Relaxed structures from a DFT study of the etch step (*Si)2SiF2 + HF(g) + H2O(g) → (*Si)SiF3 + *SiH + H2O(g) (HF breaking the Si-Si back bond, with H2O as the proton's relay; once the site has reacted with 1 HF) on Si0.5Ge0.5(100)-(2×1), with one H on each dimer atom

They can include metastable forms, forms that only their symmetry keeps from distorting, and reference structures, such as a clean host or a free molecule. Many lattices were held, and may come from another functional. Learned potentials proposed many of the starting structures, and made any amorphous part.

A slab (3 F, 28 Ge, 25 H and 28 Si atoms), relaxed in r2SCAN+rVV10 with the first 32 atoms held:
84
Lattice="11.0667 0 0 0 11.0667 0 0 0 25" pbc="T T F"
H 3.598 0.842 6.015
H 9.121 0.841 6.005
H 4.704 1.916 6.021
H 10.257 1.954 6.036
H 0.807 3.582 6.037
H 6.372 3.599 6.016
H 1.93 4.685 6.029
H 7.483 4.721 6.046
H 9.133 6.326 6.044
H 3.584 6.371 6
H 4.724 7.489 6.036
H 10.237 7.505 6.044
H 0.831 9.102 6.049
H 6.342 9.119 6.042
H 1.928 10.234 6.016
H 7.467 10.225 6.018
Ge 2.767 0 6.959
Ge 8.3 0 6.959
Si 0 2.767 6.959
Ge 5.533 2.767 6.959
Ge 2.767 5.533 6.959
Si 8.3 5.533 6.959
Si 0 8.3 6.959
Si 5.533 8.3 6.959
Si 1.383 1.383 8.343
Ge 6.917 1.383 8.343
Si 4.15 4.15 8.343
Ge 9.683 4.15 8.343
Si 1.383 6.917 8.343
Si 6.917 6.917 8.343
Ge 4.15 9.683 8.343
Ge 9.683 9.683 8.343
Si 2.73 2.786 9.68
Si 0.052 5.517 9.684
Ge 5.532 5.535 9.722
Ge 2.759 8.283 9.749
Si 8.268 8.299 9.686
Si 5.522 11.056 9.74
Ge -0.001 0.047 9.767
Ge 8.342 2.737 9.79
Ge 9.672 6.882 10.987
Ge 4.049 1.342 11.075
Si 1.377 4.141 11.086
Si 6.932 4.154 11.053
Si 1.382 9.692 11.073
Si 9.735 1.409 11.245
Ge 4.171 6.928 11.229
Ge 6.928 9.684 11.153
Ge 5.544 2.756 12.361
Si 8.266 5.542 12.355
Ge 0.015 8.282 12.37
Si 2.668 10.99 12.505
Si 0.048 2.835 12.55
Ge 2.727 5.471 12.585
Si 5.569 8.332 12.622
Ge 8.354 11.065 12.642
Si 6.997 6.857 13.836
Ge 6.846 1.444 13.944
Si 1.458 1.451 13.883
Ge 4.275 4.118 13.916
Ge 9.622 4.255 13.855
Ge 1.309 6.933 13.935
Si 9.74 9.521 13.858
Si 4.118 9.737 13.882
H 10.797 10.18 14.675
Si 5.021 0.456 15.123
Ge 3.359 2.247 15.146
Si 6.079 5.115 15.104
Ge 8.796 7.755 15.142
Ge 7.766 3.348 15.174
Si 10.531 6.034 15.161
Ge 2.799 8.314 15.273
F 9.662 0.93 15.733
Si 0.166 1.191 15.806
H 3.738 7.373 16.058
H 1.993 9.132 16.295
H 5.362 0.071 16.522
F 0.228 2.631 16.485
H 5.714 5.521 16.492
H 2.953 2.58 16.597
H 8.154 3.045 16.634
H 10.864 5.626 16.554
H 8.359 8.172 16.561
F 0.73 0.179 16.886

A slab (3 F, 28 Ge, 25 H and 28 Si atoms), relaxed in r2SCAN+rVV10 with the first 32 atoms held:
84
Lattice="11.0667 0 0 0 11.0667 0 0 0 25" pbc="T T F"
H 3.598 0.842 6.015
H 9.121 0.841 6.006
H 4.704 1.916 6.021
H 10.257 1.954 6.036
H 0.807 3.582 6.037
H 6.372 3.599 6.017
H 1.93 4.685 6.029
H 7.483 4.721 6.046
H 9.133 6.326 6.044
H 3.584 6.371 6
H 4.724 7.488 6.036
H 10.237 7.505 6.044
H 0.831 9.102 6.049
H 6.342 9.119 6.042
H 1.928 10.234 6.017
H 7.467 10.225 6.018
Ge 2.767 0 6.959
Ge 8.3 0 6.959
Si 0 2.767 6.959
Ge 5.533 2.767 6.959
Ge 2.767 5.533 6.959
Si 8.3 5.533 6.959
Si 0 8.3 6.959
Si 5.533 8.3 6.959
Si 1.383 1.383 8.343
Ge 6.917 1.383 8.343
Si 4.15 4.15 8.343
Ge 9.683 4.15 8.343
Si 1.383 6.917 8.343
Si 6.917 6.917 8.343
Ge 4.15 9.683 8.343
Ge 9.683 9.683 8.343
Si 2.725 2.797 9.672
Si 0.042 5.542 9.723
Ge 5.53 5.535 9.724
Si 8.282 8.292 9.694
Si 5.548 11.048 9.699
Ge 11.06 0.046 9.767
Ge 8.334 2.733 9.792
Ge 2.745 8.274 9.752
Ge 4.136 1.38 10.988
Si 1.349 4.115 11.109
Si 6.944 4.17 11.056
Ge 9.707 6.965 11.079
Si 1.404 9.721 11.074
Ge 6.899 9.654 11.123
Si 9.707 1.385 11.245
Ge 4.149 6.909 11.232
Ge 5.531 2.792 12.367
Si 8.292 5.537 12.36
Si 2.81 11.027 12.361
Ge 0.051 8.424 12.522
Si 0.032 2.763 12.57
Ge 2.691 5.463 12.6
Si 5.562 8.302 12.61
Ge 8.269 11.054 12.614
Si 1.523 1.32 13.748
Si 6.939 6.78 13.816
Si 4.138 9.745 13.835
Ge 6.804 1.45 13.943
Ge 9.622 4.218 13.865
Ge 4.182 4.055 13.95
Ge 1.315 6.948 13.988
Si 9.601 9.597 13.988
H 0.762 0.275 14.491
Si 5.001 0.438 15.133
Si 6.013 5.058 15.104
Ge 8.711 7.679 15.129
Ge 3.255 2.151 15.17
Ge 7.748 3.334 15.176
Si 10.509 6.023 15.157
Ge 2.838 8.343 15.271
F 10.146 1.392 15.767
Si 9.918 10.888 15.899
H 3.822 7.43 16.035
H 2.069 9.174 16.31
H 5.366 0.024 16.517
H 5.687 5.499 16.491
H 2.791 2.504 16.598
H 8.117 3.016 16.639
H 10.823 5.629 16.561
H 8.285 8.034 16.568
F 8.521 10.805 16.657
F 11.005 10.369 16.928

A slab (3 F, 28 Ge, 25 H and 28 Si atoms), relaxed in r2SCAN+rVV10 with the first 32 atoms held:
84
Lattice="11.0667 0 0 0 11.0667 0 0 0 25" pbc="T T F"
H 3.598 0.842 6.015
H 9.121 0.841 6.005
H 4.704 1.916 6.021
H 10.257 1.954 6.036
H 0.807 3.582 6.037
H 6.372 3.599 6.016
H 1.93 4.685 6.029
H 7.483 4.721 6.046
H 9.133 6.326 6.044
H 3.584 6.371 6
H 4.724 7.489 6.036
H 10.237 7.505 6.044
H 0.831 9.102 6.049
H 6.342 9.119 6.042
H 1.928 10.234 6.016
H 7.467 10.225 6.018
Ge 2.767 0 6.959
Ge 8.3 0 6.959
Si 0 2.767 6.959
Ge 5.533 2.767 6.959
Ge 2.767 5.533 6.959
Si 8.3 5.533 6.959
Si 0 8.3 6.959
Si 5.533 8.3 6.959
Si 1.383 1.383 8.343
Ge 6.917 1.383 8.343
Si 4.15 4.15 8.343
Ge 9.683 4.15 8.343
Si 1.383 6.917 8.343
Si 6.917 6.917 8.343
Ge 4.15 9.683 8.343
Ge 9.683 9.683 8.343
Si 2.725 2.798 9.672
Si 0.042 5.543 9.723
Ge 5.53 5.536 9.723
Si 8.282 8.292 9.693
Si 5.547 11.048 9.699
Ge 11.06 0.046 9.767
Ge 8.334 2.732 9.79
Ge 2.745 8.273 9.751
Ge 4.138 1.382 10.987
Si 1.35 4.116 11.109
Si 6.946 4.172 11.053
Ge 9.707 6.967 11.079
Si 1.406 9.722 11.071
Ge 6.898 9.653 11.121
Si 9.707 1.385 11.244
Ge 4.15 6.909 11.23
Ge 5.536 2.794 12.364
Si 8.293 5.536 12.36
Si 2.812 11.028 12.358
Ge 0.055 8.425 12.519
Si 0.034 2.763 12.569
Ge 2.696 5.462 12.598
Si 5.564 8.299 12.608
Ge 8.269 11.053 12.608
Si 1.525 1.32 13.747
Si 6.942 6.78 13.817
Si 4.141 9.745 13.831
Ge 6.807 1.449 13.939
Ge 4.189 4.056 13.948
Ge 9.625 4.218 13.864
Ge 1.319 6.946 13.982
Si 9.601 9.601 13.983
H 0.764 0.278 14.493
Si 5.003 0.438 15.128
Si 6.018 5.058 15.106
Ge 8.716 7.681 15.126
Ge 3.26 2.154 15.163
Ge 7.752 3.331 15.176
Si 10.514 6.024 15.154
Ge 2.821 8.361 15.265
F 10.165 1.39 15.784
Si 9.889 10.891 15.898
H 3.782 7.477 16.089
H 2.016 9.223 16.251
H 5.363 0.025 16.514
H 5.69 5.5 16.492
H 2.8 2.509 16.591
H 8.127 3.014 16.637
H 10.83 5.63 16.556
H 8.292 8.036 16.567
F 8.466 10.843 16.612
F 10.928 10.334 16.956
